Relaxed structures from a DFT study of Pd on Mo's site in free-standing monolayer 2H-MoSe2

They can include metastable forms and reference structures, such as a clean host or a free molecule. Learned potentials proposed many of the starting structures, and made any amorphous part.

A slab (Mo35PdSe72, charge +2, net moment 2 μB), relaxed in rev-vdW-DF2:
108
Lattice="19.8217 0 0 -9.9108 17.1661 0 0 0 19" pbc="T T F"
Se 3.295 1.916 7.838
Se 6.604 1.913 7.814
Se 9.912 1.91 7.804
Se 13.221 1.912 7.804
Se 16.542 1.904 7.814
Se 0.008 2.031 7.83
Se -1.651 4.821 7.814
Se 1.664 4.821 7.812
Se 4.962 4.77 7.814
Se 8.262 4.763 7.809
Se 11.565 4.763 7.807
Se 14.867 4.765 7.808
Se -3.309 7.637 7.813
Se 3.309 7.64 7.812
Se 6.608 7.617 7.805
Se 9.913 7.613 7.805
Se 13.216 7.617 7.806
Se 0 7.654 7.813
Se -4.96 10.485 7.811
Se -1.657 10.498 7.81
Se 1.649 10.497 7.807
Se 4.952 10.48 7.803
Se 8.254 10.459 7.8
Se 11.569 10.462 7.805
Se -6.594 13.334 7.793
Se 3.296 13.348 7.803
Se 6.578 13.311 7.767
Se 9.915 13.295 7.786
Se -3.309 13.354 7.814
Se -0.006 13.357 7.806
Se 8.2 16.126 7.777
Se -4.962 16.212 7.809
Se -1.659 16.219 7.811
Se 1.65 16.217 7.804
Se 4.944 16.199 7.785
Se -8.291 16.184 7.871
Mo 8.239 14.202 9.449
Mo 6.598 0.007 9.488
Mo 9.911 0.008 9.481
Mo 13.222 0.003 9.475
Mo -1.648 2.923 9.498
Mo 1.66 2.944 9.516
Mo 4.959 2.869 9.496
Mo 8.263 2.858 9.485
Mo 11.567 2.856 9.481
Mo 14.877 2.857 9.483
Mo 3.32 5.739 9.493
Mo 6.612 5.718 9.486
Mo 9.914 5.712 9.483
Mo 13.218 5.714 9.484
Mo 16.508 5.73 9.49
Mo 0.007 5.756 9.497
Mo -1.657 8.594 9.488
Mo 1.655 8.596 9.487
Mo 4.964 8.581 9.483
Mo 8.259 8.564 9.48
Mo 11.566 8.564 9.482
Mo 14.857 8.578 9.486
Mo -3.311 11.445 9.486
Mo 3.306 11.443 9.479
Mo 6.605 11.429 9.476
Mo 9.908 11.407 9.476
Mo 13.209 11.437 9.485
Mo -0.003 11.452 9.483
Mo 11.565 14.208 9.485
Mo -4.969 14.307 9.488
Mo -1.656 14.311 9.484
Mo 1.65 14.31 9.478
Mo 4.963 14.298 9.468
Mo 6.586 17.139 9.468
Mo -6.591 17.152 9.503
Pd 0.199 0.274 9.567
Se 8.299 16.188 11.043
Se 3.304 13.353 11.148
Se 3.311 1.918 11.173
Se 6.615 1.911 11.165
Se 9.916 1.907 11.16
Se 13.22 1.905 11.155
Se 16.532 1.89 11.153
Se 0.009 2.092 11.233
Se -1.658 4.825 11.177
Se 1.671 4.844 11.19
Se 4.969 4.777 11.169
Se 8.266 4.764 11.161
Se 11.564 4.76 11.158
Se 14.862 4.762 11.163
Se -3.312 7.641 11.163
Se 3.313 7.65 11.164
Se 6.612 7.623 11.162
Se 9.912 7.615 11.158
Se 13.212 7.617 11.163
Se -0.001 7.663 11.169
Se -4.961 10.485 11.16
Se -1.656 10.502 11.161
Se 1.653 10.504 11.159
Se 4.957 10.488 11.156
Se 8.254 10.464 11.154
Se 11.561 10.464 11.157
Se -6.597 13.33 11.181
Se 6.594 13.33 11.162
Se 9.896 13.302 11.154
Se -3.305 13.353 11.158
Se 0 13.36 11.157
Se -8.244 16.165 11.152
Se -4.945 16.206 11.176
Se -1.651 16.218 11.157
Se 1.656 16.216 11.151
Se 4.95 16.198 11.153

A slab (Mo35PdSe72, charge +1, net moment 3 μB), relaxed in rev-vdW-DF2:
108
Lattice="19.8217 0 0 -9.9108 17.1661 0 0 0 19" pbc="T T F"
Se 3.292 1.901 7.84
Se 6.605 1.908 7.826
Se 9.905 1.909 7.824
Se 13.201 1.911 7.825
Se 16.496 1.921 7.823
Se -0.036 2 7.831
Se -1.663 4.821 7.805
Se 1.653 4.805 7.814
Se 4.955 4.766 7.825
Se 8.255 4.766 7.826
Se 11.555 4.769 7.825
Se 14.853 4.779 7.825
Se -3.31 7.641 7.824
Se 0 7.647 7.826
Se 3.307 7.637 7.826
Se 6.606 7.624 7.824
Se 9.907 7.623 7.826
Se 13.209 7.627 7.823
Se -4.949 10.481 7.825
Se -1.647 10.494 7.825
Se 1.656 10.496 7.824
Se 4.958 10.49 7.825
Se 8.256 10.477 7.825
Se 11.565 10.475 7.826
Se -6.568 13.316 7.806
Se -3.289 13.344 7.827
Se 6.597 13.344 7.808
Se 9.912 13.325 7.825
Se 0.006 13.353 7.824
Se 3.306 13.353 7.829
Se -8.197 16.135 7.833
Se -4.924 16.195 7.816
Se -1.645 16.212 7.826
Se 1.652 16.215 7.825
Se 4.944 16.207 7.808
Se 8.263 16.215 7.876
Mo 6.613 -0.001 9.501
Mo 9.912 0.005 9.5
Mo 13.213 0 9.499
Mo 16.454 0.018 9.497
Pd 0.353 0.205 9.502
Mo 1.636 2.922 9.5
Mo 4.953 2.86 9.5
Mo 8.255 2.859 9.5
Mo 11.552 2.862 9.499
Mo 14.848 2.873 9.499
Mo 18.102 2.948 9.499
Mo -3.312 5.738 9.499
Mo -0.003 5.74 9.499
Mo 3.306 5.728 9.5
Mo 6.603 5.72 9.5
Mo 9.906 5.719 9.5
Mo 13.206 5.726 9.5
Mo -1.655 8.591 9.5
Mo 1.655 8.591 9.499
Mo 4.96 8.583 9.499
Mo 8.254 8.574 9.5
Mo 11.561 8.574 9.5
Mo 14.861 8.58 9.5
Mo -6.599 11.429 9.501
Mo -3.299 11.438 9.501
Mo 0.004 11.447 9.5
Mo 3.307 11.444 9.499
Mo 6.606 11.444 9.499
Mo 9.911 11.422 9.5
Mo 8.242 14.242 9.498
Mo 11.604 14.203 9.501
Mo -4.942 14.294 9.501
Mo -1.644 14.305 9.5
Mo 1.653 14.309 9.499
Mo 4.965 14.311 9.498
Mo -6.563 17.123 9.501
Se 8.266 16.217 11.117
Se 3.292 1.902 11.161
Se 6.605 1.908 11.175
Se 9.906 1.909 11.176
Se 13.202 1.911 11.173
Se 16.496 1.92 11.173
Se -0.037 2.002 11.169
Se -1.664 4.821 11.194
Se 1.653 4.805 11.185
Se 4.954 4.767 11.174
Se 8.255 4.766 11.174
Se 11.555 4.768 11.174
Se 14.854 4.778 11.174
Se -3.309 7.64 11.175
Se 0 7.647 11.173
Se 3.307 7.637 11.173
Se 6.605 7.625 11.176
Se 9.907 7.623 11.174
Se 13.209 7.626 11.176
Se -4.949 10.48 11.176
Se -1.647 10.493 11.176
Se 1.656 10.496 11.175
Se 4.958 10.49 11.173
Se 8.255 10.478 11.174
Se 11.565 10.475 11.175
Se -6.568 13.316 11.195
Se -3.289 13.343 11.174
Se 6.597 13.345 11.189
Se 9.91 13.326 11.175
Se 0.007 13.353 11.175
Se 3.306 13.353 11.169
Se -8.196 16.135 11.169
Se -4.924 16.196 11.186
Se -1.644 16.212 11.174
Se 1.652 16.215 11.174
Se 4.945 16.208 11.188

A slab (Mo35PdSe72, net moment 2 μB), relaxed in rev-vdW-DF2:
108
Lattice="19.8217 0 0 -9.9108 17.1661 0 0 0 19" pbc="T T F"
Se 8.09 16.115 7.661
Se 13.203 1.912 7.836
Se 16.528 1.938 7.829
Se 14.867 4.781 7.85
Se 13.215 7.629 7.849
Se 4.942 10.474 7.842
Se 8.257 10.478 7.836
Se 11.574 10.484 7.85
Se 3.277 13.336 7.829
Se 6.566 13.305 7.791
Se 9.943 13.345 7.829
Se 1.631 16.209 7.842
Se 4.893 16.2 7.79
Se 6.592 1.908 7.893
Se 9.899 1.908 7.859
Se -1.641 4.81 7.863
Se 1.652 4.776 7.898
Se 4.948 4.754 7.893
Se 8.251 4.764 7.867
Se 11.558 4.77 7.851
Se -3.302 7.639 7.858
Se 0.002 7.635 7.876
Se 3.301 7.624 7.871
Se 6.602 7.619 7.859
Se 9.91 7.624 7.851
Se -4.947 10.487 7.858
Se -1.652 10.491 7.86
Se 1.643 10.484 7.855
Se -6.566 13.34 7.863
Se -0.01 13.347 7.855
Se -3.298 13.351 7.876
Se -4.948 16.209 7.898
Se -1.657 16.213 7.871
Se -0.027 1.906 8.002
Se 3.278 1.893 7.963
Se -8.274 16.19 8.002
Mo 8.225 14.268 9.418
Mo 6.558 17.154 9.417
Mo 9.912 0 9.532
Mo 8.261 2.86 9.546
Mo 11.56 2.861 9.521
Mo 14.856 2.862 9.507
Mo -3.307 5.739 9.534
Mo 6.608 5.724 9.546
Mo 9.911 5.722 9.528
Mo 13.212 5.725 9.522
Mo -1.656 8.592 9.538
Mo 1.654 8.592 9.542
Mo 4.956 8.585 9.532
Mo 8.258 8.58 9.521
Mo 11.564 8.58 9.522
Mo 14.863 8.581 9.528
Mo -6.594 11.433 9.535
Mo -3.298 11.436 9.539
Mo -0.001 11.444 9.532
Mo 3.299 11.441 9.517
Mo 6.594 11.43 9.505
Mo 9.907 11.435 9.507
Mo -1.643 14.302 9.542
Mo 1.647 14.302 9.517
Mo 4.941 14.297 9.475
Mo 3.285 17.162 9.505
Mo 1.643 2.942 9.629
Mo 4.961 2.864 9.586
Mo 18.112 2.953 9.567
Mo 0.001 5.743 9.565
Mo 3.308 5.737 9.563
Mo 11.613 14.209 9.568
Mo -4.937 14.295 9.566
Mo -6.542 17.118 9.629
Mo -3.288 17.162 9.564
Pd 0.473 0.273 9.79
Se 8.336 16.256 11.004
Se 6.608 13.366 11.146
Se 4.969 16.206 11.146
Se 6.63 1.909 11.237
Se 9.923 1.907 11.206
Se 13.214 1.901 11.184
Se 16.496 1.862 11.163
Se 4.968 4.787 11.237
Se 8.269 4.774 11.211
Se 11.565 4.767 11.195
Se 14.857 4.761 11.192
Se -3.314 7.641 11.208
Se 6.614 7.64 11.206
Se 9.911 7.632 11.196
Se 13.209 7.626 11.198
Se -0.003 7.66 11.222
Se 3.312 7.657 11.22
Se -4.95 10.475 11.208
Se -1.647 10.493 11.212
Se 1.657 10.504 11.206
Se 4.956 10.501 11.194
Se 8.253 10.493 11.184
Se 11.551 10.486 11.192
Se -3.278 13.333 11.222
Se 0.014 13.349 11.206
Se 3.313 13.357 11.178
Se 9.861 13.354 11.164
Se -1.624 16.206 11.221
Se 1.661 16.207 11.195
Se 3.32 1.917 11.272
Se -0.034 2.095 11.339
Se -1.678 4.832 11.25
Se 1.664 4.85 11.272
Se -6.565 13.297 11.25
Se -8.113 16.089 11.339
Se -4.878 16.182 11.272

A slab (Mo35PdSe72, charge -1, net moment 1 μB), relaxed in rev-vdW-DF2:
108
Lattice="19.8217 0 0 -9.9108 17.1661 0 0 0 19" pbc="T T F"
Se 8.128 16.138 7.664
Se 9.896 1.905 7.845
Se 13.197 1.909 7.821
Se 16.514 1.947 7.812
Se -1.644 4.809 7.847
Se 11.557 4.77 7.837
Se 14.866 4.783 7.838
Se -3.302 7.64 7.842
Se 6.598 7.618 7.845
Se 9.909 7.624 7.837
Se 13.215 7.63 7.835
Se -4.946 10.486 7.841
Se -1.651 10.491 7.843
Se 1.644 10.486 7.838
Se 4.942 10.479 7.825
Se 8.252 10.475 7.822
Se 11.575 10.483 7.838
Se -6.569 13.338 7.849
Se -0.007 13.346 7.838
Se 3.284 13.34 7.813
Se 6.582 13.316 7.78
Se 9.944 13.329 7.81
Se 1.634 16.206 7.824
Se 4.91 16.208 7.779
Se 6.585 1.904 7.88
Se 1.648 4.782 7.881
Se 4.941 4.751 7.881
Se 8.247 4.761 7.854
Se 0 7.636 7.862
Se 3.299 7.628 7.856
Se -3.297 13.348 7.861
Se -4.943 16.202 7.88
Se -1.655 16.209 7.855
Se -0.037 1.904 8.009
Se 3.266 1.885 7.963
Se -8.277 16.183 8.007
Mo 16.481 0.008 9.408
Mo 8.251 14.273 9.406
Mo 8.257 2.857 9.53
Mo 11.555 2.86 9.505
Mo 14.847 2.86 9.493
Mo -3.303 5.744 9.519
Mo 3.304 5.743 9.548
Mo 6.603 5.722 9.53
Mo 9.908 5.721 9.513
Mo 13.21 5.726 9.508
Mo -4.956 8.583 9.513
Mo -1.656 8.594 9.522
Mo 1.652 8.596 9.526
Mo 4.953 8.589 9.516
Mo 8.255 8.578 9.505
Mo 11.564 8.578 9.508
Mo -6.588 11.433 9.519
Mo -3.296 11.434 9.522
Mo 0 11.444 9.515
Mo 3.299 11.444 9.5
Mo 6.591 11.432 9.489
Mo 9.901 11.429 9.493
Mo -1.641 14.299 9.525
Mo 1.649 14.301 9.5
Mo 4.947 14.301 9.458
Mo -3.284 17.155 9.548
Mo 0.003 17.161 9.515
Mo 3.284 17.157 9.488
Mo 4.957 2.862 9.574
Mo 1.631 2.965 9.621
Mo 18.075 2.957 9.552
Mo 0 5.747 9.552
Mo 11.597 14.179 9.552
Mo -4.933 14.292 9.551
Mo -6.526 17.095 9.62
Pd 0.551 0.316 9.781
Se 8.391 16.292 10.948
Se 6.619 13.374 11.125
Se 4.977 16.211 11.127
Se 6.626 1.904 11.22
Se 9.921 1.903 11.188
Se 13.207 1.897 11.168
Se 16.482 1.87 11.158
Se -1.68 4.829 11.238
Se 4.962 4.786 11.221
Se 8.265 4.772 11.194
Se 11.563 4.766 11.179
Se 14.856 4.762 11.175
Se -3.313 7.643 11.193
Se 6.609 7.64 11.188
Se 9.909 7.631 11.179
Se 13.21 7.627 11.182
Se -0.005 7.664 11.205
Se 3.311 7.662 11.204
Se -4.949 10.475 11.193
Se -1.645 10.494 11.195
Se 1.658 10.507 11.188
Se 4.955 10.506 11.178
Se 8.247 10.49 11.169
Se 11.552 10.485 11.175
Se -6.569 13.297 11.235
Se -3.276 13.329 11.205
Se 0.018 13.348 11.188
Se 9.86 13.341 11.158
Se 3.318 13.36 11.159
Se -1.619 16.202 11.203
Se 1.664 16.204 11.178
Se 3.311 1.911 11.253
Se -0.041 2.114 11.335
Se 1.662 4.863 11.263
Se -8.096 16.074 11.336
Se -4.866 16.173 11.262

A slab (Mo35PdSe72, charge -2), relaxed in rev-vdW-DF2:
108
Lattice="19.8217 0 0 -9.9108 17.1661 0 0 0 19" pbc="T T F"
Se 8.163 16.157 7.66
Se 9.893 1.904 7.839
Se 13.199 1.907 7.82
Se 16.509 1.953 7.813
Se -1.644 4.811 7.838
Se 8.243 4.759 7.849
Se 11.558 4.769 7.833
Se 14.87 4.786 7.838
Se -3.299 7.643 7.835
Se 3.296 7.627 7.849
Se 6.595 7.616 7.839
Se 9.909 7.625 7.833
Se 13.217 7.631 7.831
Se -4.941 10.488 7.835
Se -1.647 10.493 7.835
Se 1.646 10.488 7.829
Se 4.944 10.483 7.817
Se 8.251 10.478 7.82
Se 11.58 10.485 7.838
Se -6.566 13.337 7.838
Se -0.005 13.347 7.83
Se 3.292 13.345 7.809
Se 6.596 13.332 7.774
Se 9.946 13.321 7.814
Se -1.657 16.207 7.849
Se 1.64 16.206 7.817
Se 4.933 16.213 7.774
Se 6.576 1.899 7.878
Se 4.932 4.745 7.878
Se 1.639 4.776 7.877
Se 0 7.635 7.857
Se -3.298 13.348 7.857
Se -4.956 16.197 7.878
Se -0.061 1.879 8.03
Se 3.251 1.877 7.968
Se -8.313 16.173 8.03
Mo 16.479 0.029 9.414
Mo 8.264 14.257 9.414
Mo 8.252 2.853 9.524
Mo 11.552 2.858 9.499
Mo 14.845 2.863 9.492
Mo -0.004 5.748 9.549
Mo 3.295 5.745 9.543
Mo 6.597 5.72 9.524
Mo 9.906 5.719 9.506
Mo 13.211 5.728 9.503
Mo -3.294 5.753 9.515
Mo -4.951 8.585 9.506
Mo -1.655 8.599 9.515
Mo 1.652 8.599 9.518
Mo 4.951 8.59 9.507
Mo 8.251 8.575 9.499
Mo 11.566 8.577 9.503
Mo -6.575 11.437 9.515
Mo -3.291 11.433 9.515
Mo 0.003 11.446 9.506
Mo 3.3 11.444 9.491
Mo 6.586 11.44 9.483
Mo 9.902 11.425 9.492
Mo -4.934 14.289 9.549
Mo -1.638 14.297 9.518
Mo 1.65 14.302 9.492
Mo 4.957 14.306 9.453
Mo -3.288 17.147 9.543
Mo 3.289 17.15 9.483
Mo 0.004 17.158 9.507
Mo 4.947 2.856 9.572
Mo 1.624 2.973 9.625
Mo 18.052 2.977 9.555
Mo 11.605 14.144 9.556
Mo -6.524 17.086 9.626
Pd 0.564 0.325 9.806
Se 8.425 16.308 10.937
Se 3.322 13.362 11.148
Se 6.622 13.378 11.125
Se 4.987 16.212 11.125
Se 6.62 1.898 11.213
Se 9.918 1.9 11.18
Se 13.204 1.894 11.161
Se 16.472 1.874 11.163
Se -1.681 4.839 11.245
Se 4.954 4.784 11.213
Se 8.261 4.769 11.186
Se 11.562 4.765 11.171
Se 14.859 4.768 11.169
Se -3.31 7.649 11.187
Se 6.605 7.639 11.18
Se 9.908 7.631 11.171
Se 13.213 7.628 11.176
Se -0.005 7.668 11.197
Se 3.308 7.665 11.196
Se -4.942 10.475 11.187
Se -1.64 10.497 11.189
Se 1.66 10.51 11.18
Se 4.954 10.508 11.17
Se 8.242 10.488 11.161
Se 11.559 10.484 11.169
Se -6.56 13.29 11.245
Se -3.272 13.328 11.197
Se 0.021 13.349 11.18
Se 9.858 13.328 11.162
Se -1.619 16.199 11.196
Se 1.667 16.202 11.17
Se 3.301 1.905 11.252
Se -0.057 2.12 11.34
Se 1.657 4.868 11.263
Se -8.102 16.056 11.34
Se -4.867 16.167 11.263
